Relaxed structures from a DFT study of Mo(C6H6)2 adsorbed on Mo(110) precovered with 9.1 NH per nm²

They can include metastable forms and reference structures, such as a clean host or a free molecule. Learned potentials proposed many of the starting structures, and made any amorphous part.

A slab (H16Mo100N16), relaxed in rev-vdW-DF2 with the first 50 atoms held:
132
Lattice="13.6343 0 0 -4.5448 12.8545 0 0 0 22.5" pbc="T T F"
Mo 0 0 6
Mo 2.727 0 6
Mo 5.454 0 6
Mo 8.181 0 6
Mo 10.907 0 6
Mo -0.909 2.571 6
Mo 1.818 2.571 6
Mo 4.545 2.571 6
Mo 7.272 2.571 6
Mo 9.998 2.571 6
Mo -1.818 5.142 6
Mo 0.909 5.142 6
Mo 3.636 5.142 6
Mo 6.363 5.142 6
Mo 9.089 5.142 6
Mo -2.727 7.713 6
Mo 0 7.713 6
Mo 2.727 7.713 6
Mo 5.454 7.713 6
Mo 8.181 7.713 6
Mo -3.636 10.284 6
Mo -0.909 10.284 6
Mo 1.818 10.284 6
Mo 4.545 10.284 6
Mo 7.272 10.284 6
Mo 0.909 1.286 8.226
Mo 3.636 1.286 8.226
Mo 6.363 1.286 8.226
Mo 9.089 1.286 8.226
Mo 11.816 1.286 8.226
Mo 0 3.856 8.226
Mo 2.727 3.856 8.226
Mo 5.454 3.856 8.226
Mo 8.181 3.856 8.226
Mo 10.907 3.856 8.226
Mo -0.909 6.427 8.226
Mo 1.818 6.427 8.226
Mo 4.545 6.427 8.226
Mo 7.272 6.427 8.226
Mo 9.999 6.427 8.226
Mo -1.818 8.998 8.226
Mo 0.909 8.998 8.226
Mo 3.636 8.998 8.226
Mo 6.363 8.998 8.226
Mo 9.089 8.998 8.226
Mo -2.727 11.569 8.226
Mo 0 11.569 8.226
Mo 2.727 11.569 8.226
Mo 5.454 11.569 8.226
Mo 8.181 11.569 8.226
Mo 10.894 0.08 10.449
Mo -1.825 5.181 10.442
Mo 9.085 5.198 10.413
Mo 2.76 7.619 10.442
Mo 10.887 7.726 10.425
Mo -0.903 10.25 10.447
Mo 7.261 10.365 10.444
Mo -4.538 12.848 10.43
Mo 1.809 2.526 10.473
Mo 4.568 2.482 10.452
Mo 7.304 2.549 10.473
Mo 9.997 2.65 10.457
Mo 12.716 2.586 10.45
Mo 0.904 5.105 10.472
Mo 3.655 5.052 10.457
Mo 6.398 5.131 10.469
Mo 0.004 7.68 10.45
Mo 5.495 7.708 10.463
Mo 8.178 7.788 10.462
Mo 1.84 10.198 10.457
Mo -3.617 10.276 10.455
Mo 4.586 10.284 10.47
Mo -1.819 12.814 10.473
Mo 0.936 12.772 10.461
Mo 3.659 12.845 10.456
Mo 11.858 1.331 12.613
Mo -0.937 6.525 12.613
Mo 10.003 6.51 12.64
Mo 9.065 9.135 12.595
Mo 8.19 11.67 12.562
Mo 6.523 0.839 12.712
Mo 0.901 1.401 12.71
Mo 9.075 1.605 12.702
Mo 5.587 3.4 12.695
Mo -0.001 3.994 12.685
Mo 10.858 3.974 12.651
Mo 8.103 4.206 12.677
Mo 4.668 5.977 12.695
Mo 7.202 6.748 12.69
Mo 3.782 8.547 12.688
Mo 1.029 8.901 12.703
Mo -1.733 9.069 12.689
Mo 6.334 9.308 12.71
Mo 2.891 11.144 12.69
Mo -2.712 11.668 12.71
Mo 5.425 11.857 12.688
Mo 3.728 1.144 12.769
Mo 2.807 3.731 12.762
Mo 1.856 6.33 12.774
Mo 0.088 11.431 12.771
N 7.351 2.534 13.74
N 6.4 5.084 13.74
N 5.483 7.655 13.744
N 4.597 10.218 13.746
N 3.73 12.794 13.762
N 10.624 2.365 13.948
N 10.402 8.125 13.877
N 5.051 0.201 14.029
N 2.158 0.412 13.976
N 4.124 2.771 14.011
N 1.228 3.005 13.968
N 3.194 5.354 14.008
N 0.279 5.627 13.968
N 2.292 7.942 14.002
N 1.424 10.475 13.988
N -1.451 10.653 13.992
H 7.332 2.573 14.77
H 6.389 5.09 14.771
H 5.454 7.672 14.774
H 4.573 10.242 14.776
H 3.719 12.778 14.793
H 10.441 8.149 14.902
H 2.226 0.38 15
H 10.683 2.392 14.973
H 4.139 2.733 15.038
H 1.299 2.998 14.991
H 3.225 5.322 15.034
H 0.281 5.601 14.993
H 2.3 7.956 15.029
H 1.469 10.402 15.011
H -1.421 10.658 15.019
H 5.027 0.163 15.055

A slab (H16Mo100N16), relaxed in rev-vdW-DF2 with the first 50 atoms held:
132
Lattice="13.6343 0 0 -4.5448 12.8545 0 0 0 22.5" pbc="T T F"
Mo 0 0 6
Mo 2.727 0 6
Mo 5.454 0 6
Mo 8.181 0 6
Mo 10.907 0 6
Mo -0.909 2.571 6
Mo 1.818 2.571 6
Mo 4.545 2.571 6
Mo 7.272 2.571 6
Mo 9.998 2.571 6
Mo -1.818 5.142 6
Mo 0.909 5.142 6
Mo 3.636 5.142 6
Mo 6.363 5.142 6
Mo 9.089 5.142 6
Mo -2.727 7.713 6
Mo 0 7.713 6
Mo 2.727 7.713 6
Mo 5.454 7.713 6
Mo 8.181 7.713 6
Mo -3.636 10.284 6
Mo -0.909 10.284 6
Mo 1.818 10.284 6
Mo 4.545 10.284 6
Mo 7.272 10.284 6
Mo 0.909 1.286 8.226
Mo 3.636 1.286 8.226
Mo 6.363 1.286 8.226
Mo 9.089 1.286 8.226
Mo 11.816 1.286 8.226
Mo 0 3.856 8.226
Mo 2.727 3.856 8.226
Mo 5.454 3.856 8.226
Mo 8.181 3.856 8.226
Mo 10.907 3.856 8.226
Mo -0.909 6.427 8.226
Mo 1.818 6.427 8.226
Mo 4.545 6.427 8.226
Mo 7.272 6.427 8.226
Mo 9.999 6.427 8.226
Mo -1.818 8.998 8.226
Mo 0.909 8.998 8.226
Mo 3.636 8.998 8.226
Mo 6.363 8.998 8.226
Mo 9.089 8.998 8.226
Mo -2.727 11.569 8.226
Mo 0 11.569 8.226
Mo 2.727 11.569 8.226
Mo 5.454 11.569 8.226
Mo 8.181 11.569 8.226
Mo 1.739 2.557 10.443
Mo 4.494 2.563 10.428
Mo 8.263 7.72 10.45
Mo -3.614 10.281 10.41
Mo 4.6 10.29 10.425
Mo 7.326 10.285 10.448
Mo -1.838 12.84 10.409
Mo 6.32 12.849 10.437
Mo 8.136 -0.001 10.452
Mo 9.912 2.54 10.464
Mo 7.186 2.558 10.467
Mo 12.635 2.551 10.468
Mo -1.808 5.138 10.458
Mo 0.896 5.146 10.455
Mo 3.633 5.13 10.47
Mo 6.372 5.15 10.461
Mo 9.092 5.147 10.478
Mo -2.647 7.72 10.455
Mo 0.083 7.733 10.462
Mo 2.817 7.748 10.46
Mo 5.544 7.733 10.464
Mo -0.902 10.285 10.454
Mo 1.847 10.305 10.46
Mo 0.861 12.843 10.475
Mo 9.077 12.839 10.481
Mo 2.337 3.87 12.645
Mo -1.758 9.021 12.626
Mo 2.828 11.545 12.591
Mo 0.044 11.599 12.647
Mo 5.467 11.559 12.55
Mo 8.107 11.566 12.593
Mo 0.881 1.292 12.674
Mo 3.486 1.326 12.683
Mo 9.043 1.286 12.734
Mo 11.793 1.267 12.746
Mo -0.359 3.797 12.707
Mo 5.056 3.804 12.695
Mo 7.763 3.797 12.716
Mo 10.511 3.8 12.692
Mo 10.392 6.422 12.669
Mo -0.551 6.478 12.705
Mo 2.212 6.489 12.686
Mo 4.959 6.453 12.699
Mo 7.697 6.461 12.709
Mo 0.94 8.99 12.715
Mo 3.692 9 12.733
Mo 6.438 8.974 12.729
Mo 9.216 8.997 12.713
Mo -2.7 11.541 12.692
Mo 6.243 1.281 12.794
N 9.102 5.114 13.745
N 11.814 5.12 13.742
N 0.912 5.168 13.733
N 3.623 5.159 13.725
N 6.36 5.139 13.76
N 9.462 10.697 13.919
N 1.497 12.347 13.937
N 2.229 0.296 13.987
N 7.683 2.147 14.027
N -0.414 2.159 14.017
N 4.798 2.204 14.029
N 10.434 2.169 13.99
N -0.497 8.142 13.99
N 2.297 8.118 13.985
N 5.055 8.102 13.997
N 7.848 8.11 14.008
H 3.581 5.143 14.756
H 6.349 5.136 14.791
H 9.142 5.126 14.775
H 11.787 5.121 14.774
H 0.938 5.161 14.765
H 9.432 10.716 14.944
H 2.231 0.269 15.013
H -0.461 2.139 15.042
H 10.374 2.212 15.014
H 2.323 8.066 15.01
H 5.115 8.091 15.022
H -0.483 8.194 15.014
H 7.841 8.158 15.034
H 1.492 12.299 14.962
H 7.689 2.144 15.055
H 4.745 2.196 15.055

A slab (H16Mo100N16), relaxed in rev-vdW-DF2 with the first 50 atoms held:
132
Lattice="13.6343 0 0 -4.5448 12.8545 0 0 0 22.5" pbc="T T F"
Mo 0 0 6
Mo 2.727 0 6
Mo 5.454 0 6
Mo 8.181 0 6
Mo 10.907 0 6
Mo -0.909 2.571 6
Mo 1.818 2.571 6
Mo 4.545 2.571 6
Mo 7.272 2.571 6
Mo 9.998 2.571 6
Mo -1.818 5.142 6
Mo 0.909 5.142 6
Mo 3.636 5.142 6
Mo 6.363 5.142 6
Mo 9.089 5.142 6
Mo -2.727 7.713 6
Mo 0 7.713 6
Mo 2.727 7.713 6
Mo 5.454 7.713 6
Mo 8.181 7.713 6
Mo -3.636 10.284 6
Mo -0.909 10.284 6
Mo 1.818 10.284 6
Mo 4.545 10.284 6
Mo 7.272 10.284 6
Mo 0.909 1.286 8.226
Mo 3.636 1.286 8.226
Mo 6.363 1.286 8.226
Mo 9.089 1.286 8.226
Mo 11.816 1.286 8.226
Mo 0 3.856 8.226
Mo 2.727 3.856 8.226
Mo 5.454 3.856 8.226
Mo 8.181 3.856 8.226
Mo 10.907 3.856 8.226
Mo -0.909 6.427 8.226
Mo 1.818 6.427 8.226
Mo 4.545 6.427 8.226
Mo 7.272 6.427 8.226
Mo 9.999 6.427 8.226
Mo -1.818 8.998 8.226
Mo 0.909 8.998 8.226
Mo 3.636 8.998 8.226
Mo 6.363 8.998 8.226
Mo 9.089 8.998 8.226
Mo -2.727 11.569 8.226
Mo 0 11.569 8.226
Mo 2.727 11.569 8.226
Mo 5.454 11.569 8.226
Mo 8.181 11.569 8.226
Mo 0.012 0.021 10.413
Mo 12.71 2.594 10.447
Mo 3.648 5.054 10.441
Mo 9.066 5.186 10.398
Mo 11.792 5.187 10.447
Mo 2.75 7.62 10.442
Mo 10.896 7.716 10.409
Mo -0.895 10.272 10.424
Mo 10.91 0.072 10.451
Mo 1.813 2.55 10.504
Mo 4.568 2.486 10.459
Mo 7.293 2.559 10.481
Mo 9.991 2.643 10.455
Mo 0.888 5.12 10.468
Mo 6.383 5.14 10.46
Mo -0.005 7.679 10.465
Mo 5.462 7.698 10.459
Mo 8.172 7.79 10.459
Mo 1.845 10.199 10.457
Mo -3.619 10.281 10.47
Mo 4.588 10.276 10.478
Mo 7.285 10.357 10.475
Mo -1.824 12.832 10.473
Mo 0.938 12.779 10.456
Mo 3.66 12.848 10.458
Mo 11.844 1.321 12.617
Mo 10.844 3.945 12.636
Mo 4.65 6.012 12.643
Mo 9.913 6.432 12.623
Mo 9.166 9.012 12.646
Mo 8.193 11.663 12.648
Mo 6.496 0.862 12.706
Mo 0.855 1.397 12.723
Mo 9.045 1.618 12.716
Mo 5.501 3.441 12.708
Mo 2.742 3.767 12.725
Mo -0.055 4.02 12.688
Mo 8.055 4.181 12.668
Mo 1.856 6.309 12.731
Mo -1.017 6.579 12.657
Mo 7.216 6.727 12.651
Mo 3.808 8.559 12.698
Mo 1.06 8.896 12.698
Mo -1.688 9.143 12.658
Mo 6.376 9.329 12.726
Mo 2.887 11.15 12.689
Mo -2.691 11.694 12.69
Mo 5.378 11.896 12.677
Mo 3.7 1.162 12.775
Mo 0.098 11.455 12.774
N 6.364 5.107 13.704
N 5.511 7.647 13.721
N 7.296 2.54 13.758
N 10.876 7.793 13.835
N 4.621 10.237 13.752
N 3.695 12.804 13.763
N 1.204 3.033 13.947
N 5.028 0.226 14.035
N 2.129 0.435 13.989
N 10.598 2.356 13.956
N 4.037 2.83 14.022
N 0.277 5.664 13.956
N 2.319 7.878 14.012
N 7.923 10.062 13.97
N 1.428 10.472 13.988
N -1.444 10.682 13.999
H 6.351 5.149 14.735
H 7.276 2.567 14.788
H 5.489 7.598 14.752
H 4.592 10.281 14.782
H 3.684 12.779 14.794
H 10.857 7.798 14.862
H 2.197 0.398 15.012
H 10.659 2.404 14.979
H 4.028 2.761 15.047
H 1.322 2.996 14.965
H 0.328 5.617 14.98
H 2.252 7.896 15.037
H 7.966 10.136 14.993
H 1.475 10.402 15.011
H -1.408 10.704 15.025
H 5.004 0.199 15.062

A slab (C12H28Mo101N16), relaxed in rev-vdW-DF2 with the first 50 atoms held:
157
Lattice="13.6343 0 0 -4.5448 12.8545 0 0 0 27.5" pbc="T T F"
Mo 0 0 6
Mo 2.727 0 6
Mo 5.454 0 6
Mo 8.181 0 6
Mo 10.907 0 6
Mo -0.909 2.571 6
Mo 1.818 2.571 6
Mo 4.545 2.571 6
Mo 7.272 2.571 6
Mo 9.998 2.571 6
Mo -1.818 5.142 6
Mo 0.909 5.142 6
Mo 3.636 5.142 6
Mo 6.363 5.142 6
Mo 9.089 5.142 6
Mo -2.727 7.713 6
Mo 0 7.713 6
Mo 2.727 7.713 6
Mo 5.454 7.713 6
Mo 8.181 7.713 6
Mo -3.636 10.284 6
Mo -0.909 10.284 6
Mo 1.818 10.284 6
Mo 4.545 10.284 6
Mo 7.272 10.284 6
Mo 0.909 1.286 8.226
Mo 3.636 1.286 8.226
Mo 6.363 1.286 8.226
Mo 9.089 1.286 8.226
Mo 11.816 1.286 8.226
Mo 0 3.856 8.226
Mo 2.727 3.856 8.226
Mo 5.454 3.856 8.226
Mo 8.181 3.856 8.226
Mo 10.907 3.856 8.226
Mo -0.909 6.427 8.226
Mo 1.818 6.427 8.226
Mo 4.545 6.427 8.226
Mo 7.272 6.427 8.226
Mo 9.999 6.427 8.226
Mo -1.818 8.998 8.226
Mo 0.909 8.998 8.226
Mo 3.636 8.998 8.226
Mo 6.363 8.998 8.226
Mo 9.089 8.998 8.226
Mo -2.727 11.569 8.226
Mo 0 11.569 8.226
Mo 2.727 11.569 8.226
Mo 5.454 11.569 8.226
Mo 8.181 11.569 8.226
Mo 10.013 2.578 10.44
Mo 6.465 5.168 10.417
Mo 2.731 7.713 10.439
Mo 5.489 7.735 10.439
Mo 8.208 7.72 10.441
Mo 1.81 10.255 10.443
Mo 4.524 10.281 10.45
Mo 9.935 10.281 10.43
Mo 0.827 12.832 10.426
Mo 3.585 12.835 10.425
Mo -0.907 2.572 10.469
Mo 1.818 2.568 10.459
Mo 4.542 2.588 10.459
Mo 7.28 2.574 10.47
Mo -1.734 5.149 10.462
Mo 0.981 5.145 10.466
Mo 3.715 5.172 10.453
Mo 9.182 5.157 10.452
Mo -2.696 7.718 10.486
Mo 0.038 7.699 10.454
Mo -0.933 10.263 10.467
Mo 7.23 10.277 10.467
Mo -1.917 12.84 10.453
Mo 9 12.833 10.465
Mo 6.28 12.853 10.454
Mo 5.966 1.249 12.619
Mo 5.848 3.869 12.629
Mo 4.706 6.342 12.588
Mo -1.875 9.055 12.583
Mo 3.252 1.22 12.71
Mo 8.682 1.215 12.674
Mo 11.401 1.249 12.703
Mo 0.499 1.271 12.708
Mo 8.555 3.844 12.654
Mo 0.422 3.915 12.715
Mo 3.129 3.854 12.684
Mo 11.293 3.912 12.696
Mo 7.352 6.429 12.687
Mo 10.045 6.434 12.706
Mo 3.679 8.914 12.665
Mo 6.393 8.972 12.694
Mo 9.09 9.009 12.675
Mo -2.772 11.588 12.723
Mo -0.082 11.595 12.661
Mo 2.528 11.576 12.688
Mo 8.112 11.628 12.702
Mo 2.009 6.404 12.788
Mo -0.777 6.471 12.775
Mo 0.914 8.988 12.767
Mo 5.309 11.557 12.781
N 4.572 2.554 13.707
N 7.252 2.555 13.695
N 9.973 2.574 13.731
N 1.829 2.553 13.777
N 12.718 2.58 13.756
N 0.572 5.528 14.034
N 3.446 5.473 13.996
N 11.424 5.531 13.967
N 2.302 8.092 13.999
N -0.63 8.198 13.97
N 4.989 9.85 13.956
N 1.187 10.688 14
N -4.132 12.448 14.003
N 6.742 12.444 14.014
N -1.357 12.47 14.021
N 3.877 12.491 13.999
H 7.224 2.521 14.726
H 4.626 2.565 14.737
H 1.828 2.56 14.808
H 9.958 2.557 14.763
H 12.718 2.585 14.787
C 8.867 6.391 14.811
C 9.705 7.634 14.791
C 6.791 7.816 14.84
C 7.621 9.053 14.822
H 3.494 5.502 15.022
H 11.483 5.552 14.995
C 7.418 6.508 15.006
H 2.353 8.085 15.026
H -0.583 8.234 14.996
C 9.074 8.944 14.981
H 4.933 9.878 14.984
H 1.198 10.662 15.027
H -1.39 12.431 15.047
H -4.186 12.489 15.029
H 3.829 12.517 15.025
H 6.752 12.486 15.043
H 0.6 5.562 15.06
H 10.746 7.568 15.109
H 5.748 7.886 15.145
H 7.169 9.99 15.148
H 9.317 5.467 15.18
H 9.675 9.821 15.226
H 6.819 5.641 15.287
Mo 8.267 7.733 16.689
H 9.609 5.617 18.427
C 9.029 6.543 18.437
H 5.76 7.652 18.386
C 6.851 7.695 18.409
C 9.703 7.815 18.397
H 10.793 7.858 18.363
C 7.524 8.968 18.409
H 6.946 9.894 18.376
H 9.449 9.98 18.417
H 7.106 5.53 18.492
C 7.615 6.498 18.502
C 8.94 9.014 18.462

A slab (C12H28Mo101N16), relaxed in rev-vdW-DF2 with the first 50 atoms held:
157
Lattice="13.6343 0 0 -4.5448 12.8545 0 0 0 27.5" pbc="T T F"
Mo 0 0 6
Mo 2.727 0 6
Mo 5.454 0 6
Mo 8.181 0 6
Mo 10.907 0 6
Mo -0.909 2.571 6
Mo 1.818 2.571 6
Mo 4.545 2.571 6
Mo 7.272 2.571 6
Mo 9.998 2.571 6
Mo -1.818 5.142 6
Mo 0.909 5.142 6
Mo 3.636 5.142 6
Mo 6.363 5.142 6
Mo 9.089 5.142 6
Mo -2.727 7.713 6
Mo 0 7.713 6
Mo 2.727 7.713 6
Mo 5.454 7.713 6
Mo 8.181 7.713 6
Mo -3.636 10.284 6
Mo -0.909 10.284 6
Mo 1.818 10.284 6
Mo 4.545 10.284 6
Mo 7.272 10.284 6
Mo 0.909 1.286 8.226
Mo 3.636 1.286 8.226
Mo 6.363 1.286 8.226
Mo 9.089 1.286 8.226
Mo 11.816 1.286 8.226
Mo 0 3.856 8.226
Mo 2.727 3.856 8.226
Mo 5.454 3.856 8.226
Mo 8.181 3.856 8.226
Mo 10.907 3.856 8.226
Mo -0.909 6.427 8.226
Mo 1.818 6.427 8.226
Mo 4.545 6.427 8.226
Mo 7.272 6.427 8.226
Mo 9.999 6.427 8.226
Mo -1.818 8.998 8.226
Mo 0.909 8.998 8.226
Mo 3.636 8.998 8.226
Mo 6.363 8.998 8.226
Mo 9.089 8.998 8.226
Mo -2.727 11.569 8.226
Mo 0 11.569 8.226
Mo 2.727 11.569 8.226
Mo 5.454 11.569 8.226
Mo 8.181 11.569 8.226
Mo 12.724 2.571 10.348
Mo 0.908 5.143 10.348
Mo 2.733 7.726 10.349
Mo 6.352 12.845 10.35
Mo 1.805 2.58 10.443
Mo 5.47 7.712 10.441
Mo 4.552 10.278 10.363
Mo 7.278 10.269 10.44
Mo 2.718 0.006 10.49
Mo 7.313 2.546 10.506
Mo 4.536 2.577 10.49
Mo 10.008 2.566 10.457
Mo 6.361 5.149 10.486
Mo 9.118 5.125 10.503
Mo 11.813 5.144 10.461
Mo 3.637 5.161 10.462
Mo -2.701 7.691 10.504
Mo 0.008 7.706 10.457
Mo 8.179 7.714 10.451
Mo -0.872 10.253 10.507
Mo 1.832 10.278 10.481
Mo 9.991 10.283 10.486
Mo 0.951 12.825 10.478
Mo 3.646 12.843 10.481
Mo 9.072 12.847 10.462
Mo 11.855 1.297 12.516
Mo 0 3.857 12.52
Mo 1.82 6.387 12.516
Mo 3.735 8.902 12.538
Mo 5.577 11.507 12.538
Mo 3.621 1.296 12.637
Mo 5.428 3.859 12.636
Mo -2.738 11.593 12.636
Mo 8.127 3.752 12.692
Mo 4.441 6.35 12.694
Mo 7.254 6.448 12.667
Mo 9.959 6.455 12.698
Mo 6.365 8.996 12.694
Mo 9.064 9.008 12.666
Mo -1.737 9.083 12.693
Mo 8.218 11.691 12.695
Mo 6.383 1.217 12.791
Mo 9.217 1.164 12.791
Mo 0.892 1.37 12.806
Mo 2.642 3.845 12.807
Mo 10.949 3.783 12.783
Mo -0.826 6.413 12.783
Mo 1.066 8.919 12.791
Mo 2.888 11.455 12.79
Mo 0.071 11.573 12.791
N 10.921 0.025 13.874
N 12.707 2.599 13.877
N 0.876 5.149 13.877
N 11.304 5.505 13.939
N 2.707 7.692 13.874
N 4.56 10.273 13.866
N 7.753 0.284 14.016
N 4.86 0.42 13.998
N 9.479 2.913 13.998
N 6.661 2.958 13.961
N 4.174 4.742 14.003
N -0.495 8.089 13.998
N 1.407 10.592 14.016
N -1.478 10.731 13.961
N -3.989 12.481 14.003
N 2.388 2.168 14.052
C 8.687 6.437 14.776
C 9.55 7.663 14.775
H 10.958 0.037 14.901
H 12.708 2.597 14.906
H 0.879 5.149 14.906
H 2.709 7.653 14.901
C 6.631 7.901 14.894
C 7.477 9.104 14.901
H 4.574 10.262 14.895
H 7.773 0.253 15.044
H 4.851 0.427 15.026
H 9.444 2.844 15.024
H 6.721 2.93 14.987
H 4.186 4.718 15.03
H 11.33 5.487 14.969
C 7.234 6.57 14.966
H -0.443 8.145 15.024
C 8.934 8.986 14.966
H 1.444 10.583 15.044
H -1.432 10.683 14.987
H -3.962 12.478 15.03
H 2.464 2.114 15.075
H 9.122 5.495 15.114
H 10.582 7.572 15.116
H 6.63 5.703 15.239
H 5.579 7.993 15.169
H 9.548 9.846 15.241
H 7.034 10.065 15.17
Mo 8.121 7.75 16.688
H 10.655 8.002 18.342
H 7.146 5.417 18.419
H 9.635 5.69 18.365
C 8.992 6.571 18.415
H 5.649 7.446 18.409
C 6.734 7.565 18.422
C 9.571 7.882 18.387
C 7.584 6.418 18.453
C 7.317 8.876 18.467
C 8.725 9.028 18.473
H 6.673 9.758 18.459
H 9.162 10.03 18.455

A slab (C12H28Mo101N16), relaxed in rev-vdW-DF2 with the first 50 atoms held:
157
Lattice="13.6343 0 0 -4.5448 12.8545 0 0 0 27.5" pbc="T T F"
Mo 0 0 6
Mo 2.727 0 6
Mo 5.454 0 6
Mo 8.181 0 6
Mo 10.907 0 6
Mo -0.909 2.571 6
Mo 1.818 2.571 6
Mo 4.545 2.571 6
Mo 7.272 2.571 6
Mo 9.998 2.571 6
Mo -1.818 5.142 6
Mo 0.909 5.142 6
Mo 3.636 5.142 6
Mo 6.363 5.142 6
Mo 9.089 5.142 6
Mo -2.727 7.713 6
Mo 0 7.713 6
Mo 2.727 7.713 6
Mo 5.454 7.713 6
Mo 8.181 7.713 6
Mo -3.636 10.284 6
Mo -0.909 10.284 6
Mo 1.818 10.284 6
Mo 4.545 10.284 6
Mo 7.272 10.284 6
Mo 0.909 1.286 8.226
Mo 3.636 1.286 8.226
Mo 6.363 1.286 8.226
Mo 9.089 1.286 8.226
Mo 11.816 1.286 8.226
Mo 0 3.856 8.226
Mo 2.727 3.856 8.226
Mo 5.454 3.856 8.226
Mo 8.181 3.856 8.226
Mo 10.907 3.856 8.226
Mo -0.909 6.427 8.226
Mo 1.818 6.427 8.226
Mo 4.545 6.427 8.226
Mo 7.272 6.427 8.226
Mo 9.999 6.427 8.226
Mo -1.818 8.998 8.226
Mo 0.909 8.998 8.226
Mo 3.636 8.998 8.226
Mo 6.363 8.998 8.226
Mo 9.089 8.998 8.226
Mo -2.727 11.569 8.226
Mo 0 11.569 8.226
Mo 2.727 11.569 8.226
Mo 5.454 11.569 8.226
Mo 8.181 11.569 8.226
Mo 10.813 -0.001 10.443
Mo 9.992 2.579 10.442
Mo 0.961 5.175 10.432
Mo 6.461 5.154 10.433
Mo -2.721 7.71 10.448
Mo 0.025 7.715 10.429
Mo 2.745 7.732 10.418
Mo 8.201 7.708 10.442
Mo 9.947 10.264 10.434
Mo 0.817 12.846 10.448
Mo 1.801 2.6 10.464
Mo 4.541 2.609 10.467
Mo 7.268 2.595 10.466
Mo 12.702 2.581 10.457
Mo -1.75 5.162 10.466
Mo 3.704 5.182 10.45
Mo 9.167 5.156 10.457
Mo 5.479 7.716 10.474
Mo -0.95 10.255 10.471
Mo 1.791 10.273 10.474
Mo 4.518 10.283 10.457
Mo 7.229 10.27 10.453
Mo -1.909 12.842 10.45
Mo 3.547 12.839 10.453
Mo 8.991 12.842 10.455
Mo 4.669 6.368 12.573
Mo -1.785 9.077 12.607
Mo 5.909 1.24 12.692
Mo 8.641 1.232 12.694
Mo 0.443 1.308 12.692
Mo 3.179 1.286 12.686
Mo 11.358 1.276 12.694
Mo 0.39 3.942 12.69
Mo 3.095 3.882 12.666
Mo 5.777 3.895 12.694
Mo 8.493 3.855 12.66
Mo 11.228 3.922 12.688
Mo -0.789 6.443 12.708
Mo 7.365 6.442 12.694
Mo 1.93 6.508 12.705
Mo 10.056 6.472 12.712
Mo 3.685 8.991 12.74
Mo 6.455 8.986 12.685
Mo 9.139 9.024 12.674
Mo 0.926 9.062 12.674
Mo 8.094 11.646 12.68
Mo -2.861 11.659 12.689
Mo -0.164 11.626 12.762
Mo 2.558 11.598 12.763
Mo 5.337 11.562 12.759
N 1.773 2.607 13.746
N 4.496 2.573 13.742
N 7.213 2.571 13.749
N 9.936 2.591 13.745
N 12.678 2.627 13.741
N 5.109 9.884 13.947
N 0.603 5.573 14.01
N 11.446 5.561 13.95
N 3.408 7.26 13.956
N -0.451 9.886 13.96
N 2.327 9.886 13.962
N -4.193 12.511 13.989
N 1.23 12.528 14.029
N 3.981 12.493 14.003
N 6.742 12.479 13.991
N -1.51 12.551 13.992
H 7.253 2.541 14.779
H 1.795 2.616 14.777
H 4.503 2.555 14.772
H 9.941 2.571 14.778
H 12.69 2.626 14.772
C 8.899 6.41 14.839
C 9.734 7.649 14.833
C 6.818 7.828 14.803
C 7.657 9.07 14.791
H 0.608 5.57 15.038
H 11.543 5.55 14.976
C 7.446 6.522 15.01
H 3.376 7.301 14.982
C 9.105 8.959 14.995
H -0.449 9.925 14.986
H 2.236 9.909 14.985
H 5.051 9.912 14.974
H -4.224 12.533 15.017
H 3.937 12.496 15.029
H 6.747 12.502 15.019
H -1.588 12.57 15.016
H 5.777 7.9 15.116
H 7.207 10.003 15.13
H 1.196 12.524 15.056
H 9.348 5.483 15.197
H 10.773 7.58 15.152
H 9.703 9.838 15.243
H 6.842 5.652 15.272
Mo 8.257 7.756 16.689
H 5.717 7.754 18.346
H 9.494 5.593 18.436
C 8.946 6.537 18.437
C 6.808 7.762 18.385
C 9.663 7.789 18.422
H 10.754 7.796 18.412
C 7.524 9.014 18.394
H 6.977 9.958 18.358
H 6.988 5.593 18.467
C 7.53 6.542 18.493
C 8.938 9.01 18.485
H 9.481 9.959 18.453
